Relaxed surfaces of CaIn2Te2Se2 (R-3m)

Miller indices refer to the conventional cell with roughly a = 4.3 Å, c = 42.1 Å. A slab's termination, or an adsorbate's site, needn't be the most stable one. Unless it was free, the lattice is the bulk crystal's, which may come from another functional.

A (0001) slab (1 Ca, 2 In, 2 Se and 2 Te atoms), relaxed in r2SCAN+rVV10:
7
Lattice="4.37 0 0 -2.185 3.7845 0 0 0 25.6086" pbc="T T F"
Te 0 0 7.509
In 2.185 1.262 8.831
Se 2.185 1.262 11.324
Ca 0 0 12.804
Se 0 2.523 14.284
In 0 2.523 16.778
Te 0 0 18.099
